Relaxed surfaces of MoTa3W6 (P4/mmm)

Miller indices refer to the conventional cell with roughly a = 3.2 Å, c = 16.0 Å. A slab's termination, or an adsorbate's site, needn't be the most stable one. Unless it was free, the lattice is the bulk crystal's, which may come from another functional.

A (104) slab (10 Mo, 30 Ta and 60 W atoms), relaxed in r2SCAN:
100
Lattice="3.1984 0 0 0 40.9997 0 0 0 27.3955" pbc="T T F"
Ta 1.599 5.072 7.611
W 0 2.934 7.819
W 0 23.221 7.767
W 1.599 21.214 8.021
W 1.599 0.749 8.154
W 0 19 8.27
Ta 1.599 16.72 8.442
W 0 39.538 8.357
Ta 1.599 37.273 8.522
Mo 0 14.515 8.676
Mo 0 35.062 8.728
Ta 1.599 12.255 8.956
Ta 1.599 32.803 8.996
W 0 9.941 9.222
W 0 30.479 9.237
W 1.599 7.796 9.503
W 1.599 28.305 9.517
W 0 5.525 9.717
W 0 26.118 9.665
Ta 1.599 23.795 9.841
Ta 1.599 3.252 10.039
W 0 21.463 10.161
W 0 0.965 10.272
W 1.599 19.218 10.422
W 1.599 39.734 10.522
W 0 17.009 10.679
W 0 37.532 10.776
Ta 1.599 14.739 10.912
Ta 1.599 35.278 10.968
Mo 0 12.509 11.149
Mo 0 33.041 11.187
Ta 1.599 10.271 11.453
Ta 1.599 30.789 11.454
W 0 7.968 11.66
W 0 28.488 11.65
W 1.599 26.268 11.881
W 1.599 5.759 11.986
W 0 24.054 12.141
W 0 3.537 12.283
Ta 1.599 21.777 12.395
Ta 1.599 1.251 12.529
W 0 19.484 12.634
W 0 39.973 12.758
W 1.599 17.255 12.916
W 1.599 37.758 13.021
W 0 15.041 13.199
W 0 35.554 13.273
Ta 1.599 12.761 13.435
Ta 1.599 33.273 13.455
Mo 0 10.519 13.698
Mo 0 31.019 13.698
Ta 1.599 28.766 13.94
Ta 1.599 8.278 13.96
W 0 26.485 14.122
W 0 5.998 14.197
W 1.599 24.281 14.374
W 1.599 3.784 14.48
W 0 22.066 14.637
W 0 1.555 14.762
Ta 1.599 19.788 14.867
Ta 1.599 40.262 15
W 0 17.501 15.113
W 0 37.984 15.255
W 1.599 15.28 15.409
W 1.599 35.77 15.515
W 0 13.07 15.736
W 0 33.551 15.745
Ta 1.599 10.768 15.943
Ta 1.599 31.25 15.942
Mo 0 8.53 16.246
Mo 0 28.998 16.208
Ta 1.599 26.761 16.427
Ta 1.599 6.3 16.484
W 0 24.507 16.619
W 0 4.03 16.716
W 1.599 22.304 16.873
W 1.599 1.821 16.973
W 0 20.074 17.124
W 0 40.575 17.234
Ta 1.599 17.786 17.357
Ta 1.599 38.244 17.555
W 0 15.514 17.679
W 0 35.92 17.73
W 1.599 13.243 17.893
W 1.599 33.733 17.879
W 0 11.098 18.174
W 0 31.559 18.159
Ta 1.599 8.784 18.44
Ta 1.599 29.235 18.4
Mo 0 6.523 18.719
Mo 0 26.976 18.668
Ta 1.599 24.765 18.874
Ta 1.599 4.319 18.954
W 0 22.501 19.038
W 0 2.039 19.126
W 1.599 20.289 19.241
W 1.599 40.825 19.374
W 0 18.105 19.577
W 0 38.818 19.628
Ta 1.599 15.967 19.785

A (111) slab (5 Mo, 15 Ta and 30 W atoms), relaxed in r2SCAN with the first 18 atoms held:
50
Lattice="4.5233 0 0 2.2616 16.1766 0 0 0 25.8659" pbc="T T F"
W 2.262 12.321 11.019
Ta 4.523 13.959 11.25
Mo 2.262 15.544 11.474
Ta 2.262 0.953 11.698
W 4.523 2.59 11.929
W 2.262 4.132 12.147
W 4.523 5.684 12.366
Ta 2.262 7.298 12.593
W 4.523 8.911 12.821
W 2.262 10.463 13.04
W 4.523 12.005 13.258
Ta 2.262 13.643 13.489
Mo 4.523 15.228 13.713
Ta 4.523 0.637 13.937
W 2.262 2.274 14.168
W 4.523 3.816 14.386
W 2.262 5.368 14.605
Ta 4.523 6.982 14.833
W 4.523 3.4 7.689
W 2.261 4.855 7.843
W 4.523 6.362 7.982
Ta 2.262 7.984 8.101
W 4.523 9.565 8.413
W 2.262 11.078 8.675
W 4.523 12.576 8.843
Ta 2.262 14.234 9.045
Mo 4.523 15.812 9.214
Ta 4.523 1.228 9.478
W 2.262 2.873 9.626
W 4.523 4.449 9.941
W 2.262 6.016 10.129
Ta 4.523 7.624 10.355
W 2.262 9.221 10.577
W 4.523 10.778 10.82
W 2.262 8.573 15.052
W 4.523 10.136 15.264
W 2.262 11.679 15.49
Ta 4.523 13.314 15.738
Mo 2.262 14.898 15.96
Ta 2.261 0.369 16.265
W 4.523 2.002 16.395
W 2.262 3.532 16.533
W 4.523 5.038 16.766
Ta 2.262 6.663 17.085
W 4.523 8.281 17.235
W 2.262 9.805 17.397
W 4.523 11.284 17.652
Ta 2.262 12.926 17.909
Mo 4.523 14.467 18.136
Ta 2.262 16.019 18.203

A (103) slab (4 Mo, 12 Ta and 24 W atoms), relaxed in r2SCAN:
40
Lattice="3.1984 0 0 0 18.6718 0 0 0 26.417" pbc="T T F"
W 1.599 3.134 7.694
W 0 1.16 8.103
Ta 1.599 17.578 8.565
W 0 8.393 8.803
Ta 1.599 6.171 9.073
Mo 0 15.406 9.056
W 0 3.872 9.612
Ta 1.599 13.225 9.626
W 0 10.921 10.116
W 1.599 1.628 10.253
W 1.599 8.811 10.808
W 0 18.145 10.754
Ta 1.599 15.913 11.249
W 0 6.635 11.31
Ta 1.599 4.412 11.839
Mo 0 13.724 11.795
W 0 2.185 12.375
Ta 1.599 11.561 12.367
W 1.599 0.004 12.94
W 0 9.337 12.956
W 1.599 7.162 13.477
W 0 16.501 13.461
W 0 4.981 14.042
Ta 1.599 14.277 14.051
Ta 1.599 2.755 14.578
Mo 0 12.114 14.622
W 0 0.531 15.107
Ta 1.599 9.925 15.168
W 1.599 17.027 15.609
W 0 7.693 15.663
W 1.599 5.538 16.164
W 0 14.917 16.301
W 0 3.294 16.805
Ta 1.599 12.613 16.791
Ta 1.599 0.996 17.344
Mo 0 10.432 17.361
W 0 17.445 17.614
Ta 1.599 8.26 17.852
W 0 6.006 18.314
W 1.599 4.032 18.723

A (102) slab (8 Mo, 24 Ta and 48 W atoms), relaxed in r2SCAN:
80
Lattice="3.1984 0 0 0 34.4955 0 0 0 26.7813" pbc="T T F"
Mo 0 34.384 7.645
W 1.599 4.908 7.986
W 1.599 22.305 7.977
W 0 10.161 8.258
Ta 1.599 15.015 8.417
W 0 27.611 8.354
Ta 1.599 32.401 8.393
W 0 20.395 8.627
W 0 3.033 8.674
Ta 1.599 8.083 8.892
Ta 1.599 25.449 8.92
W 0 12.988 9.194
W 0 30.216 9.264
Ta 1.599 18.23 9.371
Ta 1.599 0.848 9.523
W 0 5.927 9.793
W 0 23.265 9.785
W 1.599 10.979 10.145
Mo 0 16.06 10.238
W 1.599 28.27 10.298
Mo 0 33.255 10.455
W 1.599 21.144 10.712
W 1.599 3.838 10.765
W 0 8.922 11.026
W 0 26.217 11.087
Ta 1.599 13.976 11.273
Ta 1.599 31.212 11.404
W 0 19.089 11.498
W 0 1.811 11.635
Ta 1.599 6.832 11.906
Ta 1.599 24.119 11.922
W 0 11.842 12.195
W 0 29.12 12.333
Ta 1.599 16.965 12.355
Ta 1.599 34.193 12.527
W 0 22 12.75
W 0 4.739 12.784
W 1.599 9.813 13.078
W 1.599 27.062 13.183
Mo 0 14.884 13.308
Mo 0 32.114 13.473
W 1.599 19.936 13.598
W 1.599 2.69 13.703
W 0 7.764 13.997
W 0 24.999 14.031
Ta 1.599 12.806 14.255
W 0 17.878 14.448
Ta 1.599 30.033 14.427
W 0 0.661 14.586
Ta 1.599 5.671 14.876
Ta 1.599 22.88 14.859
W 0 10.691 15.146
W 0 27.909 15.283
Ta 1.599 15.786 15.377
Ta 1.599 33.023 15.508
W 0 20.781 15.694
W 0 3.581 15.755
W 1.599 8.665 16.016
W 1.599 25.855 16.07
Mo 0 13.743 16.326
W 1.599 18.728 16.484
Mo 0 30.939 16.543
W 1.599 1.524 16.636
W 0 6.576 16.989
W 0 23.734 16.996
Ta 1.599 11.655 17.258
Ta 1.599 28.769 17.41
W 0 16.782 17.517
W 0 34.01 17.587
Ta 1.599 4.42 17.89
Ta 1.599 21.55 17.861
W 0 9.47 18.107
W 0 26.604 18.154
Ta 1.599 14.597 18.388
W 0 19.388 18.428
Ta 1.599 31.983 18.364
W 0 2.342 18.523
W 1.599 7.595 18.795
W 1.599 24.693 18.805
Mo 0 12.615 19.136

A (212) slab (8 Mo, 24 Ta and 48 W atoms), relaxed in r2SCAN with the first 30 atoms held:
80
Lattice="7.1519 0 0 1.4304 16.2711 0 0 0 26.0151" pbc="T T F"
W 0.715 5.617 10.96
Mo 5.722 0.754 11.102
W 5.006 12.163 11.244
W 2.861 7.286 11.389
Ta 0.715 2.456 11.525
W 7.152 13.822 11.674
Ta 5.006 9.016 11.806
W 2.861 4.21 11.938
Ta 2.146 15.575 12.088
W 7.152 10.746 12.224
W 5.006 5.869 12.368
Mo 2.861 1.006 12.51
W 2.146 12.414 12.652
W 7.152 7.537 12.797
Ta 5.006 2.708 12.933
W 4.291 14.073 13.082
Ta 2.146 9.267 13.214
W 7.152 4.461 13.346
Ta 6.437 15.827 13.496
W 4.291 10.997 13.632
W 2.146 6.12 13.776
Mo 7.152 1.257 13.918
W 6.437 12.666 14.06
W 4.291 7.789 14.205
Ta 2.146 2.959 14.341
W 1.43 14.325 14.49
Ta 6.437 9.519 14.622
W 4.291 4.713 14.754
Ta 3.576 16.078 14.904
W 1.43 11.249 15.04
Ta 6.505 8.233 7.74
W 1.417 12.9 7.682
W 4.325 3.484 7.953
Ta 3.556 14.679 7.991
W 1.445 9.976 8.122
W 6.379 5.082 8.316
Mo 4.288 0.213 8.357
W 3.524 11.635 8.545
W 1.364 6.747 8.616
Ta 6.386 1.946 8.729
Ta 3.558 8.479 8.936
W 5.707 13.275 8.875
W 1.389 3.734 9.109
Ta 7.856 15.058 9.252
W 5.727 10.232 9.384
Mo 1.416 0.51 9.616
W 3.559 5.364 9.562
W 7.867 11.901 9.865
W 5.715 7.052 9.961
Ta 3.564 2.215 10.096
W 2.869 13.578 10.278
Ta 7.871 8.764 10.41
W 5.72 3.957 10.557
Ta 5.009 15.341 10.657
W 2.871 10.487 10.823
W 6.435 6.368 15.167
Mo 4.294 1.5 15.357
W 3.582 12.908 15.422
W 1.429 8.048 15.587
Ta 6.429 3.19 15.746
W 5.723 14.566 15.911
Ta 3.579 9.752 16.043
W 1.428 4.956 16.161
Ta 6.434 0.038 16.389
W 5.718 11.501 16.463
W 3.59 6.632 16.585
Mo 1.438 1.77 16.791
W 7.964 13.153 16.815
W 5.762 8.274 17.025
Ta 3.6 3.514 17.155
W 2.937 14.812 17.249
W 5.775 5.27 17.496
Ta 7.896 10.048 17.452
Ta 3.611 0.36 17.628
W 2.902 11.779 17.717
W 0.762 6.94 17.825
W 4.909 13.417 18.039
Mo 5.716 2.14 18.07
W 2.812 8.539 18.213
Ta 0.647 3.797 18.364

A (113) slab (10 Mo, 30 Ta and 60 W atoms), relaxed in r2SCAN:
100
Lattice="4.5233 0 0 0 34.7908 0 0 0 25.3125" pbc="T T F"
Ta 0 6.584 7.678
W 2.262 18.701 7.916
W 0 1.341 7.969
Ta 2.262 13.283 8.07
Ta 0 30.695 8.077
W 2.262 8.063 8.263
W 0 25.533 8.339
W 0 20.074 8.436
W 2.262 2.697 8.47
Mo 0 14.764 8.514
Mo 2.262 32.18 8.533
W 0 9.427 8.842
W 2.262 21.491 8.929
W 2.262 26.869 8.856
W 0 4.111 8.961
Ta 2.262 16.19 9.109
Ta 0 33.608 9.134
W 2.262 10.85 9.359
W 0 28.268 9.36
Ta 2.262 5.615 9.476
Ta 0 23.007 9.476
W 2.262 0.38 9.694
W 0 17.755 9.667
Ta 0 12.373 9.878
Ta 2.262 29.794 9.88
W 2.262 24.505 10.054
W 0 7.11 10.203
W 0 1.783 10.421
W 2.262 19.172 10.368
Mo 2.262 13.857 10.541
Mo 0 31.269 10.551
W 2.262 8.548 10.827
W 0 25.949 10.799
W 2.262 3.218 11.011
W 0 20.624 10.952
Ta 0 15.328 11.142
Ta 2.262 32.738 11.152
W 0 9.982 11.419
W 2.262 27.372 11.396
Ta 0 4.722 11.632
Ta 2.262 22.124 11.552
W 2.262 16.85 11.784
W 0 34.258 11.813
Ta 0 28.904 12.049
Ta 2.262 11.504 12.054
W 0 23.611 12.187
W 2.262 6.217 12.254
W 0 18.291 12.405
W 2.262 0.905 12.468
Mo 0 12.985 12.656
Mo 2.262 30.38 12.656
W 2.262 25.065 12.845
W 0 7.679 12.908
W 0 2.359 13.126
W 2.262 19.753 13.058
Ta 2.262 14.466 13.258
Ta 0 31.857 13.264
W 2.262 9.12 13.529
W 0 26.502 13.499
Ta 0 21.247 13.68
Ta 2.262 3.846 13.76
W 0 15.987 13.893
W 2.262 33.388 13.916
Ta 0 10.641 14.171
Ta 2.262 28.022 14.16
W 2.262 22.752 14.301
W 0 5.346 14.36
W 0 0.02 14.513
W 2.262 17.422 14.486
Mo 2.262 12.113 14.772
Mo 0 29.492 14.762
W 2.262 6.798 14.945
W 0 24.186 14.892
W 0 18.86 15.109
W 2.262 1.464 15.258
Ta 0 13.597 15.435
Ta 2.262 30.966 15.432
W 0 8.215 15.646
W 2.262 25.59 15.618
Ta 0 2.962 15.837
Ta 2.262 20.354 15.837
W 2.262 15.12 15.953
W 0 32.493 15.953
Ta 2.262 9.779 16.203
Ta 0 27.152 16.178
W 2.262 4.478 16.383
W 0 21.858 16.351
W 0 16.543 16.47
W 2.262 33.892 16.457
Mo 0 11.206 16.799
W 2.262 23.273 16.842
Mo 2.262 28.581 16.779
W 0 5.896 16.876
W 0 0.437 16.974
W 2.262 17.907 17.05
Ta 2.262 12.687 17.242
Ta 0 30.066 17.235
W 0 24.629 17.344
W 2.262 7.268 17.397
Ta 0 19.386 17.634

A (119) slab (8 Mo, 24 Ta and 48 W atoms), relaxed in r2SCAN with the first 30 atoms held:
80
Lattice="4.5233 0 0 2.2616 25.9013 0 0 0 25.922" pbc="T T F"
Ta 2.262 14.45 10.924
Mo 2.262 11.683 11.065
Ta 2.262 8.915 11.205
W 2.262 6.115 11.304
W 2.262 3.375 11.479
W 2.262 0.629 11.646
Ta 4.523 23.745 11.764
W 4.523 20.96 11.882
W 4.523 18.213 12.049
W 4.523 15.473 12.224
Ta 4.523 12.673 12.323
Mo 4.523 9.906 12.463
Ta 4.523 7.138 12.604
W 4.523 4.338 12.703
W 4.523 1.598 12.878
W 2.262 24.753 13.044
Ta 2.262 21.968 13.162
W 2.262 19.182 13.281
W 2.262 16.436 13.447
W 2.262 13.696 13.622
Ta 2.262 10.896 13.721
Mo 2.262 8.128 13.862
Ta 2.262 5.361 14.002
W 2.262 2.561 14.101
W 4.523 25.722 14.276
W 4.523 22.975 14.443
Ta 4.523 20.19 14.561
W 4.523 17.405 14.679
W 4.523 14.659 14.846
W 4.523 11.918 15.021
Ta 4.523 3.051 7.692
W 4.523 5.856 7.734
W 4.523 0.25 7.85
W 2.262 23.428 8.062
W 2.262 20.724 8.199
Ta 2.262 17.929 8.251
Mo 2.262 15.238 8.405
Ta 2.262 12.387 8.578
W 2.262 9.547 8.694
W 2.262 4.16 8.829
W 2.262 6.838 8.773
Ta 2.262 1.371 8.927
W 4.523 24.464 9.07
W 4.523 21.735 9.265
W 4.523 19.023 9.405
Ta 4.523 16.236 9.524
Mo 4.523 13.478 9.653
W 4.523 7.916 9.78
Ta 4.523 10.72 9.797
W 4.523 5.114 10.108
W 4.523 2.388 10.24
Ta 2.262 25.526 10.367
W 2.262 22.743 10.491
W 2.262 19.985 10.654
W 2.262 17.259 10.809
Ta 4.523 9.113 15.107
Mo 4.523 6.343 15.277
Ta 4.523 3.572 15.428
W 4.523 0.783 15.513
W 2.262 23.967 15.668
W 2.262 21.214 15.804
Ta 2.262 18.385 16.049
W 2.262 15.6 16.088
W 2.262 12.905 16.23
W 2.261 10.19 16.432
Ta 2.261 7.36 16.544
Mo 2.262 4.567 16.69
Ta 2.261 1.781 16.817
W 4.523 24.919 16.944
W 4.523 22.221 17.046
W 4.523 19.537 17.167
W 4.523 13.932 17.302
Ta 4.523 16.719 17.255
W 4.523 11.223 17.444
W 4.523 8.503 17.624
Ta 4.523 5.676 17.752
Mo 4.523 2.774 17.934
Ta 4.523 0.13 18.1
W 2.262 23.216 18.102
W 2.262 20.526 18.181

A (313) slab (11 Mo, 33 Ta and 66 W atoms), relaxed in r2SCAN with the first 42 atoms held:
110
Lattice="10.1143 0 0 1.0114 16.3025 0 0 0 25.7224" pbc="T T F"
Mo 8.091 0.753 10.819
W 10.114 5.669 10.917
W 2.023 10.599 11.013
Ta 4.046 15.483 11.117
W 5.057 4.139 11.207
Ta 7.08 8.998 11.316
W 9.103 13.858 11.425
Ta 10.114 2.514 11.515
W 2.023 7.397 11.619
W 4.046 12.328 11.715
Mo 5.057 0.941 11.813
W 7.08 5.857 11.911
W 9.103 10.788 12.007
Ta 1.011 15.671 12.111
W 2.023 4.327 12.201
Ta 4.046 9.187 12.31
W 6.069 14.046 12.419
Ta 7.08 2.703 12.509
W 9.103 7.586 12.613
W 1.011 12.516 12.709
Mo 2.023 1.13 12.807
W 4.046 6.046 12.905
W 6.069 10.976 13
Ta 8.091 15.859 13.105
W 9.103 4.516 13.195
Ta 1.011 9.375 13.304
W 3.034 14.234 13.413
Ta 4.046 2.891 13.503
W 6.069 7.774 13.607
W 8.091 12.704 13.702
Mo 9.103 1.318 13.801
W 1.011 6.234 13.899
W 3.034 11.164 13.994
Ta 5.057 16.047 14.098
W 6.069 4.704 14.188
Ta 8.091 9.563 14.297
W 10.114 14.422 14.406
Ta 1.011 3.079 14.496
W 3.034 7.962 14.601
W 5.057 12.892 14.696
Mo 6.069 1.506 14.794
W 8.091 6.422 14.892
Ta 2.064 1.737 7.717
W 0.972 12.974 7.67
W 4.01 6.475 7.841
Mo 7.046 0.126 7.958
W 6.135 11.555 7.957
W 9.149 5.134 8.141
W 1.006 10.157 8.179
Ta 3.008 14.846 8.214
W 4.014 3.589 8.347
Ta 6.018 8.361 8.382
W 8.052 13.217 8.545
Ta 9.022 1.877 8.605
W 0.941 6.785 8.719
Mo 3.995 0.356 8.764
W 2.975 11.769 8.817
W 5.985 5.289 9.009
W 8.037 10.209 9.02
Ta 10.078 15.079 9.098
W 0.999 3.756 9.2
Ta 3.022 8.614 9.257
W 5.069 13.463 9.414
Ta 6.078 2.135 9.467
W 8.084 7.014 9.592
Mo 1.005 0.557 9.764
W 10.097 11.951 9.753
W 3.01 5.483 9.937
W 5.07 10.411 9.989
Ta 7.073 15.313 10.087
W 8.109 3.969 10.181
Ta 10.106 8.818 10.284
W 2.03 13.678 10.433
Ta 3.044 2.329 10.53
W 5.054 7.224 10.621
W 7.081 12.147 10.756
W 10.112 11.342 14.997
Ta 2.02 16.237 15.083
W 3.034 4.883 15.178
Ta 5.056 9.747 15.29
W 7.077 14.602 15.432
Ta 8.101 3.252 15.525
W 10.097 8.141 15.638
W 2.039 13.073 15.668
Mo 3.041 1.704 15.851
W 5.078 6.616 15.868
W 7.083 11.538 16.028
Ta 8.086 0.136 16.143
W 10.119 5.095 16.203
Ta 2.015 9.942 16.352
W 4.05 14.804 16.416
Ta 5.1 3.482 16.515
W 7.105 8.355 16.626
W 9.191 13.3 16.616
W 2.113 6.802 16.804
Mo 10.165 1.908 16.851
Ta 5.142 0.361 17.011
W 4.079 11.716 16.974
W 7.149 5.322 17.072
Ta 9.148 10.23 17.245
W 1.041 14.984 17.259
Ta 2.065 3.736 17.405
W 4.087 8.534 17.477
W 5.937 13.4 17.492
Mo 7.116 2.129 17.659
W 9.069 6.962 17.669
W 1.071 12.102 17.78
Ta 1.978 0.539 17.899
W 4.084 5.627 17.955
Ta 6.065 10.32 18.142

A (102) slab (4 Mo, 12 Ta and 24 W atoms), relaxed in r2SCAN with the first 16 atoms held:
40
Lattice="3.1984 0 0 0 17.2478 0 0 0 26.4817" pbc="T T F"
W 0 8.951 11.025
Ta 1.599 13.982 11.312
W 0 1.836 11.627
Ta 1.599 6.845 11.905
W 0 11.853 12.184
Ta 1.599 16.955 12.499
W 0 4.738 12.786
W 1.599 9.813 13.091
Mo 0 14.875 13.391
W 1.599 2.689 13.69
W 0 7.765 13.995
Ta 1.599 12.795 14.282
W 0 0.65 14.598
Ta 1.599 5.658 14.876
W 0 10.666 15.154
Ta 1.599 15.769 15.47
Mo 0 17.184 7.612
W 1.599 4.948 7.981
W 0 10.27 8.264
Ta 1.599 15.186 8.336
W 0 3.068 8.665
Ta 1.599 8.125 8.887
W 0 12.98 9.17
Ta 1.599 0.879 9.503
W 0 5.962 9.787
W 1.599 11.007 10.165
Mo 0 16.033 10.404
W 1.599 3.862 10.759
W 0 3.566 15.757
W 1.599 8.647 16.01
Mo 0 13.691 16.437
W 1.599 1.506 16.637
W 0 6.555 16.979
Ta 1.599 11.569 17.282
W 0 16.731 17.568
Ta 1.599 4.387 17.899
W 0 9.436 18.08
Ta 1.599 14.702 18.302
W 0 2.319 18.53
W 1.599 7.546 18.771

A (001) slab (2 Mo, 6 Ta and 12 W atoms), relaxed in r2SCAN:
20
Lattice="3.1984 0 0 0 6.3968 0 0 0 30.9177" pbc="T T F"
Mo 0 0 7.703
Ta 1.599 1.564 9.055
Ta 1.599 4.832 9.055
W 0 0 10.716
W 0 3.198 10.687
W 1.599 1.605 12.262
W 1.599 4.791 12.262
W 0 0 13.838
W 0 3.198 13.824
Ta 1.599 1.599 15.459
Ta 1.599 4.798 15.459
W 0 0 17.094
W 0 3.198 17.08
W 1.599 1.593 18.656
W 1.599 4.804 18.656
W 0 0 20.231
W 0 3.198 20.202
Ta 1.599 1.634 21.863
Ta 1.599 4.763 21.863
Mo 0 3.198 23.214

A (203) slab (7 Mo, 21 Ta and 42 W atoms), relaxed in r2SCAN with the first 26 atoms held:
70
Lattice="3.1984 0 0 0 33.4415 0 0 0 25.4559" pbc="T T F"
W 0 25.495 10.814
W 1.599 20.413 10.961
Mo 0 15.344 11.112
W 1.599 10.276 11.263
W 0 5.193 11.41
Ta 1.599 0.157 11.571
W 0 28.488 11.71
Ta 1.599 23.475 11.878
W 0 18.462 12.046
Ta 1.599 13.352 12.185
W 0 8.315 12.346
W 1.599 3.233 12.493
Mo 0 31.606 12.644
W 1.599 26.538 12.795
W 0 21.455 12.942
Ta 1.599 16.419 13.103
W 0 11.309 13.242
Ta 1.599 6.296 13.41
W 0 1.282 13.578
Ta 1.599 29.614 13.717
W 0 24.577 13.878
W 1.599 19.495 14.025
Mo 0 14.426 14.176
W 1.599 9.358 14.327
W 0 4.276 14.474
Ta 1.599 32.681 14.635
W 0 3.319 7.636
Ta 1.599 31.349 7.728
W 0 26.484 7.946
W 1.599 21.24 8.112
Mo 0 16.274 8.197
W 0 5.822 8.358
W 1.599 11.116 8.434
Ta 1.599 1.142 8.468
W 0 29.396 8.648
Ta 1.599 24.466 8.757
W 0 19.428 8.966
Ta 1.599 14.348 9.092
W 0 9.283 9.276
W 1.599 4.105 9.54
Mo 0 32.534 9.49
W 0 22.4 9.847
W 1.599 27.46 9.759
Ta 1.599 17.346 10.021
W 0 12.244 10.164
Ta 1.599 7.214 10.265
W 0 2.158 10.52
Ta 1.599 30.545 10.666
W 0 27.586 14.77
Ta 1.599 22.562 14.934
W 0 17.531 15.153
Ta 1.599 12.423 15.263
W 0 7.372 15.434
W 1.599 2.312 15.539
W 1.599 25.619 15.827
Mo 0 30.685 15.793
W 0 20.581 16.034
Ta 1.599 15.409 16.208
W 0 10.344 16.314
Ta 1.599 5.31 16.528
W 0 0.371 16.64
Ta 1.599 28.615 16.823
W 1.599 18.655 16.858
W 0 23.67 16.963
Mo 0 13.491 17.101
W 1.599 8.53 17.172
W 0 3.304 17.343
W 0 26.588 17.639
Ta 1.599 31.855 17.56
Ta 1.599 21.77 17.911
